Relaxed structures: Cs2CdTiO4

In Cs2CdTiO4, a fraction x of the Cs atoms was replaced by Tl. Every composition used one cell of 16 atoms with 4 of these sites, and the atoms and the lattice relaxed.

Cs2CdTiO4 (I-4), relaxed in HSE06 (VASP):
{"group": "I-4", "cell": {"a": 6.19, "c": 8.617}, "sites": [["Cd", "2b", 0, 0, 0.5], ["Cs", "2a", 0, 0, 0], ["Cs", "2d", 0, 0.5, 0.75], ["O", "8g", 0.1067, 0.2808, 0.3675], ["Ti", "2c", 0, 0.5, 0.25]]}

Cs2CdTiO4 (I-4), relaxed in PBEsol (VASP):
{"group": "I-4", "cell": {"a": 6.197, "c": 8.304}, "sites": [["Cd", "2b", 0, 0, 0.5], ["Cs", "2a", 0, 0, 0], ["Cs", "2d", 0, 0.5, 0.75], ["O", "8g", 0.1137, 0.2826, 0.3712], ["Ti", "2c", 0, 0.5, 0.25]]}

Cs2CdTiO4 (I-4), relaxed in r2SCAN (VASP):
{"group": "I-4", "cell": {"a": 6.263, "c": 8.351}, "sites": [["Cd", "2b", 0, 0, 0.5], ["Cs", "2a", 0, 0, 0], ["Cs", "2d", 0, 0.5, 0.75], ["O", "8g", 0.1085, 0.2827, 0.3712], ["Ti", "2c", 0, 0.5, 0.25]]}

Cs2CdTiO4 (I-4), relaxed in BEEF-vdW (VASP):
{"group": "I-4", "cell": {"a": 6.303, "c": 8.762}, "sites": [["Cd", "2b", 0, 0, 0.5], ["Cs", "2a", 0, 0, 0], ["Cs", "2d", 0, 0.5, 0.75], ["O", "8g", 0.1064, 0.2816, 0.3673], ["Ti", "2c", 0, 0.5, 0.25]]}

Cs2CdTiO4 (I-4), relaxed in LDA (CP2K):
{"group": "I-4", "cell": {"a": 6.178, "c": 8.033}, "sites": [["Cd", "2b", 0, 0, 0.5], ["Cs", "2a", 0, 0, 0], ["Cs", "2d", 0, 0.5, 0.75], ["O", "8g", 0.1155, 0.2843, 0.3734], ["Ti", "2c", 0, 0.5, 0.25]]}

Cs3TlCd2Ti2O8 (P-4), unstable to distortion according to a learned potential, relaxed in PBEsol (VASP):
{"group": "P-4", "cell": {"a": 6.12, "c": 8.245}, "sites": [["Cd", "1b", 0, 0, 0.5], ["Cd", "1c", 0.5, 0.5, 0], ["Cs", "1d", 0.5, 0.5, 0.5], ["Cs", "2g", 0, 0.5, 0.759], ["O", "4h", 0.1186, 0.2836, 0.3665], ["O", "4h", 0.2118, 0.6286, 0.1193], ["Ti", "2g", 0, 0.5, 0.2434], ["Tl", "1a", 0, 0, 0]]}

Cs3TlCd2Ti2O8 (P-4), unstable to distortion according to a learned potential, relaxed in r2SCAN (VASP):
{"group": "P-4", "cell": {"a": 6.183, "c": 8.289}, "sites": [["Cd", "1b", 0, 0, 0.5], ["Cd", "1c", 0.5, 0.5, 0], ["Cs", "1d", 0.5, 0.5, 0.5], ["Cs", "2g", 0, 0.5, 0.7581], ["O", "4h", 0.1142, 0.2837, 0.3666], ["O", "4h", 0.2119, 0.624, 0.1196], ["Ti", "2g", 0, 0.5, 0.2436], ["Tl", "1a", 0, 0, 0]]}

Cs3TlCd2Ti2O8 (P-4), unstable to distortion according to a learned potential, relaxed in BEEF-vdW (VASP):
{"group": "P-4", "cell": {"a": 6.239, "c": 8.668}, "sites": [["Cd", "1b", 0, 0, 0.5], ["Cd", "1c", 0.5, 0.5, 0], ["Cs", "1d", 0.5, 0.5, 0.5], ["Cs", "2g", 0, 0.5, 0.7606], ["O", "4h", 0.1119, 0.2831, 0.3638], ["O", "4h", 0.2133, 0.6206, 0.1245], ["Ti", "2g", 0, 0.5, 0.2447], ["Tl", "1a", 0, 0, 0]]}

Cs3TlCd2Ti2O8 (P-4), unstable to distortion according to a learned potential, relaxed in LDA (CP2K):
{"group": "P-4", "cell": {"a": 6.087, "c": 8.026}, "sites": [["Cd", "1b", 0, 0, 0.5], ["Cd", "1c", 0.5, 0.5, 0], ["Cs", "1d", 0.5, 0.5, 0.5], ["Cs", "2g", 0, 0.5, 0.757], ["O", "4h", 0.1199, 0.285, 0.3677], ["O", "4h", 0.2103, 0.6311, 0.1168], ["Ti", "2g", 0, 0.5, 0.2426], ["Tl", "1a", 0, 0, 0]]}

CsTlCdTiO4 (I-4), relaxed in HSE06 (VASP):
{"group": "I-4", "cell": {"a": 6.086, "c": 8.36}, "sites": [["Cd", "2b", 0, 0, 0.5], ["Cs", "2d", 0, 0.5, 0.75], ["O", "8g", 0.1264, 0.289, 0.3737], ["Ti", "2c", 0, 0.5, 0.25], ["Tl", "2a", 0, 0, 0]]}

CsTlCdTiO4 (I-4), relaxed in PBEsol (VASP):
{"group": "I-4", "cell": {"a": 6.066, "c": 8.092}, "sites": [["Cd", "2b", 0, 0, 0.5], ["Cs", "2d", 0, 0.5, 0.75], ["O", "8g", 0.1337, 0.2908, 0.3775], ["Ti", "2c", 0, 0.5, 0.25], ["Tl", "2a", 0, 0, 0]]}

CsTlCdTiO4 (I-4), relaxed in r2SCAN (VASP):
{"group": "I-4", "cell": {"a": 6.12, "c": 8.15}, "sites": [["Cd", "2b", 0, 0, 0.5], ["Cs", "2d", 0, 0.5, 0.75], ["O", "8g", 0.1298, 0.2907, 0.3771], ["Ti", "2c", 0, 0.5, 0.25], ["Tl", "2a", 0, 0, 0]]}

CsTlCdTiO4 (I-4), relaxed in BEEF-vdW (VASP):
{"group": "I-4", "cell": {"a": 6.183, "c": 8.525}, "sites": [["Cd", "2b", 0, 0, 0.5], ["Cs", "2d", 0, 0.5, 0.75], ["O", "8g", 0.1265, 0.2892, 0.3728], ["Ti", "2c", 0, 0.5, 0.25], ["Tl", "2a", 0, 0, 0]]}

CsTlCdTiO4 (I-4), relaxed in LDA (CP2K):
{"group": "I-4", "cell": {"a": 6.024, "c": 7.906}, "sites": [["Cd", "2b", 0, 0, 0.5], ["Cs", "2d", 0, 0.5, 0.75], ["O", "8g", 0.1356, 0.2924, 0.3795], ["Ti", "2c", 0, 0.5, 0.25], ["Tl", "2a", 0, 0, 0]]}

CsTl3Cd2Ti2O8 (P-4), unstable to distortion according to a learned potential, relaxed in PBEsol (VASP):
{"group": "P-4", "cell": {"a": 5.997, "c": 8.087}, "sites": [["Cd", "2g", 0, 0.5, 0.7545], ["Cs", "1d", 0.5, 0.5, 0.5], ["O", "4h", 0.1359, 0.7895, 0.6282], ["O", "4h", 0.2883, 0.3563, 0.8779], ["Ti", "1b", 0, 0, 0.5], ["Ti", "1c", 0.5, 0.5, 0], ["Tl", "1a", 0, 0, 0], ["Tl", "2g", 0, 0.5, 0.24]]}

CsTl3Cd2Ti2O8 (P-4), unstable to distortion according to a learned potential, relaxed in r2SCAN (VASP):
{"group": "P-4", "cell": {"a": 6.057, "c": 8.106}, "sites": [["Cd", "2g", 0, 0.5, 0.7547], ["Cs", "1d", 0.5, 0.5, 0.5], ["O", "4h", 0.1319, 0.7899, 0.6286], ["O", "4h", 0.2889, 0.3596, 0.8776], ["Ti", "1b", 0, 0, 0.5], ["Ti", "1c", 0.5, 0.5, 0], ["Tl", "1a", 0, 0, 0], ["Tl", "2g", 0, 0.5, 0.2405]]}

CsTl3Cd2Ti2O8 (P-4), unstable to distortion according to a learned potential, relaxed in BEEF-vdW (VASP):
{"group": "P-4", "cell": {"a": 6.067, "c": 8.684}, "sites": [["Cd", "2g", 0, 0.5, 0.7537], ["Cs", "1d", 0.5, 0.5, 0.5], ["O", "4h", 0.1282, 0.7862, 0.6215], ["O", "4h", 0.2862, 0.3626, 0.8833], ["Ti", "1b", 0, 0, 0.5], ["Ti", "1c", 0.5, 0.5, 0], ["Tl", "1a", 0, 0, 0], ["Tl", "2g", 0, 0.5, 0.2421]]}

CsTl3Cd2Ti2O8 (P-4), unstable to distortion according to a learned potential, relaxed in LDA (CP2K) (doubtful: it relaxed to a cell whose proportions differ from the given one's by over 8%):
{"group": "P-4", "cell": {"a": 5.974, "c": 7.836}, "sites": [["Cd", "2g", 0, 0.5, 0.7545], ["Cs", "1d", 0.5, 0.5, 0.5], ["O", "4h", 0.1379, 0.7921, 0.6312], ["O", "4h", 0.2901, 0.3549, 0.8755], ["Ti", "1b", 0, 0, 0.5], ["Ti", "1c", 0.5, 0.5, 0], ["Tl", "1a", 0, 0, 0], ["Tl", "2g", 0, 0.5, 0.2393]]}

Tl2CdTiO4 (I-4), relaxed in HSE06 (VASP):
{"group": "I-4", "cell": {"a": 5.719, "c": 9.174}, "sites": [["Cd", "2b", 0, 0, 0.5], ["O", "8g", 0.14, 0.2778, 0.3618], ["Ti", "2c", 0, 0.5, 0.25], ["Tl", "2a", 0, 0, 0], ["Tl", "2d", 0, 0.5, 0.75]]}

Tl2CdTiO4 (I-4), relaxed in PBEsol (VASP):
{"group": "I-4", "cell": {"a": 5.654, "c": 9.08}, "sites": [["Cd", "2b", 0, 0, 0.5], ["O", "8g", 0.1478, 0.2769, 0.3623], ["Ti", "2c", 0, 0.5, 0.25], ["Tl", "2a", 0, 0, 0], ["Tl", "2d", 0, 0.5, 0.75]]}

Tl2CdTiO4 (I-4), relaxed in r2SCAN (VASP):
{"group": "I-4", "cell": {"a": 5.755, "c": 8.928}, "sites": [["Cd", "2b", 0, 0, 0.5], ["O", "8g", 0.1448, 0.2789, 0.3635], ["Ti", "2c", 0, 0.5, 0.25], ["Tl", "2a", 0, 0, 0], ["Tl", "2d", 0, 0.5, 0.75]]}

Tl2CdTiO4 (I-4), relaxed in BEEF-vdW (VASP):
{"group": "I-4", "cell": {"a": 5.818, "c": 9.311}, "sites": [["Cd", "2b", 0, 0, 0.5], ["O", "8g", 0.1399, 0.2784, 0.3614], ["Ti", "2c", 0, 0.5, 0.25], ["Tl", "2a", 0, 0, 0], ["Tl", "2d", 0, 0.5, 0.75]]}

Tl2CdTiO4 (I-4), relaxed in LDA (CP2K):
{"group": "I-4", "cell": {"a": 5.618, "c": 8.886}, "sites": [["Cd", "2b", 0, 0, 0.5], ["O", "8g", 0.1506, 0.278, 0.3628], ["Ti", "2c", 0, 0.5, 0.25], ["Tl", "2a", 0, 0, 0], ["Tl", "2d", 0, 0.5, 0.75]]}
